Relaxed structures from a DFT study of CH2NC adsorbed on Si-terminated MnP-type RhSi(011) (axes b < a < c)

They can include metastable forms and reference structures, such as a clean host or a free molecule. Learned potentials proposed many of the starting structures, and made any amorphous part.

A slab (C2H2NRh48Si48), relaxed in rev-vdW-DF2 with the first 48 atoms held:
101
Lattice="13.2151 0 0 -5.5688 11.9845 0 0 0 22.5" pbc="T T F"
Si 12.645 1.027 6
Si 5.431 1.414 6
Si 7.949 4.023 6
Si 0.735 4.41 6
Si 3.253 7.019 6
Si 9.255 7.406 6
Si -1.443 10.016 6
Si 4.559 10.403 6
Rh 10.353 0.718 6.726
Rh 1.421 2.201 6.726
Rh 5.657 3.714 6.726
Rh 9.94 5.197 6.726
Rh 0.961 6.71 6.726
Rh 5.244 8.194 6.726
Rh -3.735 9.707 6.726
Rh 0.548 11.19 6.726
Rh 3.475 0.243 6.992
Rh 7.711 1.756 6.992
Rh -1.221 3.239 6.992
Rh 3.015 4.752 6.992
Rh 7.298 6.235 6.992
Rh -1.681 7.748 6.992
Rh 2.602 9.231 6.992
Rh 6.838 10.744 6.992
Si 3.701 2.543 7.718
Si 9.702 2.93 7.718
Si -0.995 5.539 7.718
Si 5.006 5.926 7.718
Si 7.524 8.535 7.718
Si 0.31 8.922 7.718
Si 2.828 11.531 7.718
Si -4.386 11.918 7.718
Si 0.161 2.173 8.795
Si 6.162 2.559 8.795
Si 8.68 5.169 8.795
Si 1.466 5.556 8.795
Si 3.984 8.165 8.795
Si -3.23 8.552 8.795
Si -0.712 11.161 8.795
Si 5.289 11.548 8.795
Rh 6.848 0.35 9.521
Rh 11.084 1.863 9.521
Rh 2.152 3.346 9.521
Rh 6.388 4.859 9.521
Rh -2.544 6.343 9.521
Rh 1.692 7.856 9.521
Rh 5.975 9.339 9.521
Rh -3.004 10.852 9.521
Rh 4.226 1.395 9.713
Rh 8.442 2.918 9.734
Rh -0.471 4.394 9.736
Rh 3.745 5.913 9.732
Rh 8.048 7.388 9.728
Rh -0.95 8.92 9.741
Rh 3.344 10.383 9.729
Rh 7.566 11.909 9.725
Si 9.124 0.704 10.479
Si 1.932 1.081 10.471
Si 4.427 3.702 10.479
Si 10.449 4.078 10.483
Si -0.267 6.704 10.487
Si 5.751 7.078 10.482
Si 8.249 9.71 10.477
Si 1.03 10.081 10.517
Si 5.626 0.449 11.645
Si 11.711 0.788 11.664
Si 0.927 3.453 11.674
Si 7.014 3.791 11.666
Si 9.445 6.444 11.656
Si 2.313 6.781 11.662
Si 4.74 9.45 11.66
Si -2.417 9.799 11.666
Rh 3.335 0.166 12.202
Rh 2.421 9.169 12.244
Rh 7.712 1.574 12.267
Rh -1.375 3.167 12.262
Rh 3.014 4.566 12.266
Rh 7.136 6.164 12.259
Rh -1.679 7.575 12.257
Rh 6.848 10.557 12.252
Rh 8.844 8.615 12.443
Rh 0.715 1.137 12.473
Rh 5.021 2.634 12.487
Rh 9.242 4.165 12.506
Rh 0.32 5.637 12.51
Rh 4.534 7.164 12.5
Rh 4.148 11.626 12.5
Rh -0.183 10.161 12.777
Si 9.943 1.95 13.034
Si 2.711 2.308 13.045
Si 5.241 4.944 13.036
Si 6.543 8.346 13.049
Si -1.98 5.346 13.06
Si 0.559 7.929 13.074
Si 1.863 11.337 13.066
Si -4.188 10.928 13.271
C -1.328 10.398 14.357
N -2.252 10.478 15.101
C -3.661 10.74 15.151
H -4.179 9.907 15.648
H -3.853 11.661 15.725

A slab (C2H2NRh48Si48), relaxed in rev-vdW-DF2 with the first 48 atoms held:
101
Lattice="13.2151 0 0 -5.5688 11.9845 0 0 0 22.5" pbc="T T F"
Si 12.645 1.027 6
Si 5.431 1.414 6
Si 7.949 4.023 6
Si 0.735 4.41 6
Si 3.253 7.019 6
Si 9.255 7.406 6
Si -1.443 10.016 6
Si 4.559 10.403 6
Rh 10.353 0.718 6.726
Rh 1.421 2.201 6.726
Rh 5.657 3.714 6.726
Rh 9.94 5.197 6.726
Rh 0.961 6.71 6.726
Rh 5.244 8.194 6.726
Rh -3.735 9.707 6.726
Rh 0.548 11.19 6.726
Rh 3.475 0.243 6.992
Rh 7.711 1.756 6.992
Rh -1.221 3.239 6.992
Rh 3.015 4.752 6.992
Rh 7.298 6.235 6.992
Rh -1.681 7.748 6.992
Rh 2.602 9.231 6.992
Rh 6.838 10.744 6.992
Si 3.701 2.543 7.718
Si 9.702 2.93 7.718
Si -0.995 5.539 7.718
Si 5.006 5.926 7.718
Si 7.524 8.535 7.718
Si 0.31 8.922 7.718
Si 2.828 11.531 7.718
Si -4.386 11.918 7.718
Si 0.161 2.173 8.795
Si 6.162 2.559 8.795
Si 8.68 5.169 8.795
Si 1.466 5.556 8.795
Si 3.984 8.165 8.795
Si -3.23 8.552 8.795
Si -0.712 11.161 8.795
Si 5.289 11.548 8.795
Rh 6.848 0.35 9.521
Rh 11.084 1.863 9.521
Rh 2.152 3.346 9.521
Rh 6.388 4.859 9.521
Rh -2.544 6.343 9.521
Rh 1.692 7.856 9.521
Rh 5.975 9.339 9.521
Rh -3.004 10.852 9.521
Rh 4.222 1.396 9.737
Rh 8.441 2.921 9.73
Rh -0.474 4.389 9.722
Rh 3.748 5.921 9.739
Rh 3.354 10.382 9.735
Rh 7.572 11.909 9.736
Rh 8.055 7.403 9.758
Rh -0.951 8.905 9.753
Si 9.129 0.709 10.485
Si 1.933 1.087 10.491
Si 4.425 3.708 10.486
Si 10.464 4.074 10.477
Si -0.272 6.691 10.476
Si 5.76 7.073 10.489
Si 8.265 9.7 10.471
Si 1.067 10.07 10.478
Si 9.454 6.38 11.627
Si -2.374 9.835 11.627
Si 5.626 0.478 11.669
Si 11.718 0.779 11.664
Si 0.917 3.474 11.66
Si 7.004 3.788 11.66
Si 2.3 6.794 11.676
Si 4.751 9.442 11.669
Rh -1.382 3.153 12.242
Rh 6.885 10.537 12.241
Rh 3.326 0.187 12.29
Rh 7.727 1.576 12.271
Rh 3.008 4.593 12.27
Rh 7.151 6.162 12.274
Rh -1.791 7.603 12.313
Rh 2.442 9.15 12.274
Rh 0.723 1.175 12.509
Rh 5.015 2.651 12.506
Rh 9.23 4.141 12.453
Rh 0.268 5.638 12.481
Rh 4.545 7.157 12.505
Rh -0.155 10.155 12.483
Rh 4.165 11.617 12.497
Rh 8.882 8.645 12.717
Si 2.711 2.366 13.047
Si 0.512 7.929 13.036
Si 1.85 11.329 13.033
Si 9.96 1.945 13.058
Si 5.247 4.949 13.053
Si 6.543 8.32 13.07
Si -4.132 10.972 13.079
Si -1.967 5.235 13.315
C -3.072 7.686 13.982
N -3.061 6.987 14.982
C -2.311 5.754 15.162
H 10.305 5.025 15.726
H -1.381 5.951 15.723

A slab (C2H2NRh48Si48), relaxed in rev-vdW-DF2 with the first 48 atoms held:
101
Lattice="13.2151 0 0 -5.5688 11.9845 0 0 0 22.5" pbc="T T F"
Si 12.645 1.027 6
Si 5.431 1.414 6
Si 7.949 4.023 6
Si 0.735 4.41 6
Si 3.253 7.019 6
Si 9.255 7.406 6
Si -1.443 10.016 6
Si 4.559 10.403 6
Rh 10.353 0.718 6.726
Rh 1.421 2.201 6.726
Rh 5.657 3.714 6.726
Rh 9.94 5.197 6.726
Rh 0.961 6.71 6.726
Rh 5.244 8.194 6.726
Rh -3.735 9.707 6.726
Rh 0.548 11.19 6.726
Rh 3.475 0.243 6.992
Rh 7.711 1.756 6.992
Rh -1.221 3.239 6.992
Rh 3.015 4.752 6.992
Rh 7.298 6.235 6.992
Rh -1.681 7.748 6.992
Rh 2.602 9.231 6.992
Rh 6.838 10.744 6.992
Si 3.701 2.543 7.718
Si 9.702 2.93 7.718
Si -0.995 5.539 7.718
Si 5.006 5.926 7.718
Si 7.524 8.535 7.718
Si 0.31 8.922 7.718
Si 2.828 11.531 7.718
Si -4.386 11.918 7.718
Si 0.161 2.173 8.795
Si 6.162 2.559 8.795
Si 8.68 5.169 8.795
Si 1.466 5.556 8.795
Si 3.984 8.165 8.795
Si -3.23 8.552 8.795
Si -0.712 11.161 8.795
Si 5.289 11.548 8.795
Rh 6.848 0.35 9.521
Rh 11.084 1.863 9.521
Rh 2.152 3.346 9.521
Rh 6.388 4.859 9.521
Rh -2.544 6.343 9.521
Rh 1.692 7.856 9.521
Rh 5.975 9.339 9.521
Rh -3.004 10.852 9.521
Rh 4.226 1.393 9.734
Rh 8.443 2.926 9.731
Rh -0.473 4.392 9.722
Rh 3.747 5.919 9.739
Rh 8.045 7.388 9.729
Rh -0.949 8.912 9.737
Rh 3.361 10.405 9.754
Rh 7.561 11.889 9.784
Si 9.134 0.739 10.464
Si 1.941 1.083 10.473
Si 4.429 3.703 10.481
Si 10.454 4.081 10.492
Si -0.273 6.7 10.488
Si 5.762 7.063 10.472
Si 8.262 9.682 10.48
Si 1.058 10.071 10.489
Si 11.663 0.874 11.64
Si 4.736 9.388 11.609
Si 5.64 0.455 11.672
Si 0.916 3.472 11.662
Si 7.022 3.756 11.666
Si 9.441 6.46 11.674
Si 2.3 6.781 11.669
Si -2.38 9.785 11.666
Rh 7.759 1.543 12.249
Rh -1.373 3.188 12.246
Rh 7.145 6.138 12.248
Rh 3.325 0.169 12.266
Rh 3.019 4.571 12.268
Rh -1.699 7.578 12.272
Rh 2.437 9.143 12.268
Rh 0.708 1.158 12.467
Rh 5.024 2.624 12.495
Rh 9.229 4.14 12.493
Rh 0.308 5.641 12.507
Rh 4.541 7.135 12.492
Rh 8.799 8.659 12.515
Rh -0.151 10.161 12.508
Rh 6.734 10.599 12.506
Rh 4.171 11.556 12.475
Si 2.706 2.34 13.027
Si 5.252 4.922 13.039
Si -4.126 10.948 13.047
Si -1.999 5.324 13.071
Si 0.537 7.939 13.051
Si 6.53 8.274 13.07
Si 1.864 11.328 13.08
Si 9.939 1.978 13.306
C 5.705 11.495 13.965
N 11.235 0.234 14.945
C 10.413 1.427 15.122
H 9.511 1.171 15.703
H 10.983 2.186 15.677

A slab (C2H2NRh48Si48), relaxed in rev-vdW-DF2 with the first 48 atoms held:
101
Lattice="13.2151 0 0 -5.5688 11.9845 0 0 0 22.5" pbc="T T F"
Si 12.645 1.027 6
Si 5.431 1.414 6
Si 7.949 4.023 6
Si 0.735 4.41 6
Si 3.253 7.019 6
Si 9.255 7.406 6
Si -1.443 10.016 6
Si 4.559 10.403 6
Rh 10.353 0.718 6.726
Rh 1.421 2.201 6.726
Rh 5.657 3.714 6.726
Rh 9.94 5.197 6.726
Rh 0.961 6.71 6.726
Rh 5.244 8.194 6.726
Rh -3.735 9.707 6.726
Rh 0.548 11.19 6.726
Rh 3.475 0.243 6.992
Rh 7.711 1.756 6.992
Rh -1.221 3.239 6.992
Rh 3.015 4.752 6.992
Rh 7.298 6.235 6.992
Rh -1.681 7.748 6.992
Rh 2.602 9.231 6.992
Rh 6.838 10.744 6.992
Si 3.701 2.543 7.718
Si 9.702 2.93 7.718
Si -0.995 5.539 7.718
Si 5.006 5.926 7.718
Si 7.524 8.535 7.718
Si 0.31 8.922 7.718
Si 2.828 11.531 7.718
Si -4.386 11.918 7.718
Si 0.161 2.173 8.795
Si 6.162 2.559 8.795
Si 8.68 5.169 8.795
Si 1.466 5.556 8.795
Si 3.984 8.165 8.795
Si -3.23 8.552 8.795
Si -0.712 11.161 8.795
Si 5.289 11.548 8.795
Rh 6.848 0.35 9.521
Rh 11.084 1.863 9.521
Rh 2.152 3.346 9.521
Rh 6.388 4.859 9.521
Rh -2.544 6.343 9.521
Rh 1.692 7.856 9.521
Rh 5.975 9.339 9.521
Rh -3.004 10.852 9.521
Rh 4.232 1.398 9.7
Rh 8.439 2.921 9.731
Rh -0.468 4.393 9.728
Rh 3.745 5.913 9.736
Rh 8.048 7.39 9.733
Rh -0.954 8.914 9.732
Rh 3.351 10.383 9.73
Rh 7.562 11.905 9.717
Si 1.941 1.087 10.433
Si 9.118 0.707 10.478
Si 4.419 3.701 10.493
Si 10.451 4.079 10.473
Si -0.267 6.7 10.482
Si 5.753 7.075 10.485
Si 8.263 9.702 10.491
Si 1.054 10.069 10.475
Si 5.605 0.462 11.653
Si 11.683 0.77 11.653
Si 0.953 3.435 11.701
Si 6.996 3.79 11.672
Si 9.433 6.456 11.667
Si 2.32 6.771 11.668
Si 4.746 9.448 11.669
Si -2.425 9.8 11.717
Rh 3.303 0.162 12.15
Rh -1.378 3.152 12.238
Rh 6.847 10.548 12.234
Rh 7.705 1.578 12.256
Rh 3.016 4.566 12.279
Rh 7.132 6.155 12.263
Rh -1.684 7.572 12.257
Rh 2.44 9.152 12.252
Rh 0.686 1.124 12.383
Rh 5.006 2.624 12.497
Rh 9.236 4.16 12.491
Rh 0.321 5.626 12.5
Rh 4.543 7.162 12.502
Rh 8.839 8.627 12.494
Rh -0.164 10.151 12.492
Rh 4.134 11.625 12.5
Si 9.934 1.95 13.033
Si -1.979 5.333 13.025
Si 0.544 7.938 13.031
Si 1.827 11.328 13.034
Si 5.228 4.933 13.066
Si 6.54 8.344 13.065
Si 2.709 2.3 13.167
Si -4.145 10.948 13.258
C 2.196 1.569 14.855
C -3.954 11.18 15.232
N 1.934 0.566 15.437
H -3.165 10.542 15.661
H -4.912 10.928 15.715

A slab (C2H2NRh48Si48), relaxed in rev-vdW-DF2 with the first 48 atoms held:
101
Lattice="13.2151 0 0 -5.5688 11.9845 0 0 0 22.5" pbc="T T F"
Si 12.645 1.027 6
Si 5.431 1.414 6
Si 7.949 4.023 6
Si 0.735 4.41 6
Si 3.253 7.019 6
Si 9.255 7.406 6
Si -1.443 10.016 6
Si 4.559 10.403 6
Rh 10.353 0.718 6.726
Rh 1.421 2.201 6.726
Rh 5.657 3.714 6.726
Rh 9.94 5.197 6.726
Rh 0.961 6.71 6.726
Rh 5.244 8.194 6.726
Rh -3.735 9.707 6.726
Rh 0.548 11.19 6.726
Rh 3.475 0.243 6.992
Rh 7.711 1.756 6.992
Rh -1.221 3.239 6.992
Rh 3.015 4.752 6.992
Rh 7.298 6.235 6.992
Rh -1.681 7.748 6.992
Rh 2.602 9.231 6.992
Rh 6.838 10.744 6.992
Si 3.701 2.543 7.718
Si 9.702 2.93 7.718
Si -0.995 5.539 7.718
Si 5.006 5.926 7.718
Si 7.524 8.535 7.718
Si 0.31 8.922 7.718
Si 2.828 11.531 7.718
Si -4.386 11.918 7.718
Si 0.161 2.173 8.795
Si 6.162 2.559 8.795
Si 8.68 5.169 8.795
Si 1.466 5.556 8.795
Si 3.984 8.165 8.795
Si -3.23 8.552 8.795
Si -0.712 11.161 8.795
Si 5.289 11.548 8.795
Rh 6.848 0.35 9.521
Rh 11.084 1.863 9.521
Rh 2.152 3.346 9.521
Rh 6.388 4.859 9.521
Rh -2.544 6.343 9.521
Rh 1.692 7.856 9.521
Rh 5.975 9.339 9.521
Rh -3.004 10.852 9.521
Rh 4.222 1.386 9.716
Rh 8.439 2.926 9.729
Rh -0.47 4.39 9.731
Rh 3.743 5.924 9.702
Rh 8.045 7.385 9.726
Rh -0.952 8.912 9.73
Rh 3.353 10.383 9.732
Rh 7.573 11.912 9.737
Si 4.436 3.718 10.434
Si 9.123 0.713 10.474
Si 1.93 1.087 10.493
Si 10.446 4.08 10.479
Si -0.27 6.698 10.477
Si 5.757 7.064 10.484
Si 8.252 9.694 10.486
Si 1.059 10.065 10.479
Si 5.605 0.436 11.652
Si 11.713 0.792 11.668
Si 0.947 3.444 11.702
Si 6.957 3.818 11.721
Si 9.421 6.458 11.666
Si 2.315 6.779 11.653
Si 4.748 9.444 11.675
Si -2.391 9.784 11.67
Rh 3.026 4.568 12.15
Rh 7.701 1.581 12.241
Rh 3.297 0.164 12.253
Rh -1.378 3.166 12.255
Rh 7.126 6.157 12.26
Rh -1.684 7.569 12.254
Rh 2.443 9.156 12.259
Rh 6.838 10.564 12.265
Rh 5.002 2.603 12.379
Rh 0.722 1.177 12.512
Rh 9.225 4.163 12.497
Rh 0.321 5.632 12.495
Rh 4.527 7.139 12.475
Rh 8.838 8.636 12.505
Rh -0.157 10.15 12.499
Rh 4.142 11.631 12.491
Si 9.93 1.955 13.023
Si -1.989 5.339 13.031
Si 0.548 7.936 13.034
Si 1.841 11.334 13.034
Si 6.526 8.31 13.06
Si -4.148 10.942 13.071
Si 2.73 2.353 13.188
Si 5.191 4.925 13.253
C 3.241 3.015 14.92
C 5.101 4.631 15.23
N 4.052 3.701 15.451
H 6.055 4.231 15.607
H 4.886 5.58 15.747
